Relaxed surfaces of BeS2 (P-421m)

Miller indices refer to the conventional cell with roughly a = 4.8 Å, c = 5.2 Å. A slab's termination, or an adsorbate's site, needn't be the most stable one. Unless it was free, the lattice is the bulk crystal's, which may come from another functional.

A (001) slab (6 Be and 12 S atoms), relaxed in r2SCAN:
18
Lattice="4.6787 0 0 0 4.6787 0 0 0 26.3071" pbc="T T F"
S 1.597 0.742 6.8
S 3.081 3.937 6.8
Be 0 0 7.941
Be 2.339 2.339 7.941
S 3.937 1.597 9.082
S 0.742 3.081 9.082
S 1.597 0.742 12.012
S 3.081 3.937 12.012
Be 0 0 13.154
Be 2.339 2.339 13.154
S 3.937 1.597 14.295
S 0.742 3.081 14.295
S 1.597 0.742 17.225
S 3.081 3.937 17.225
Be 0 0 18.366
Be 2.339 2.339 18.366
S 3.937 1.597 19.507
S 0.742 3.081 19.507
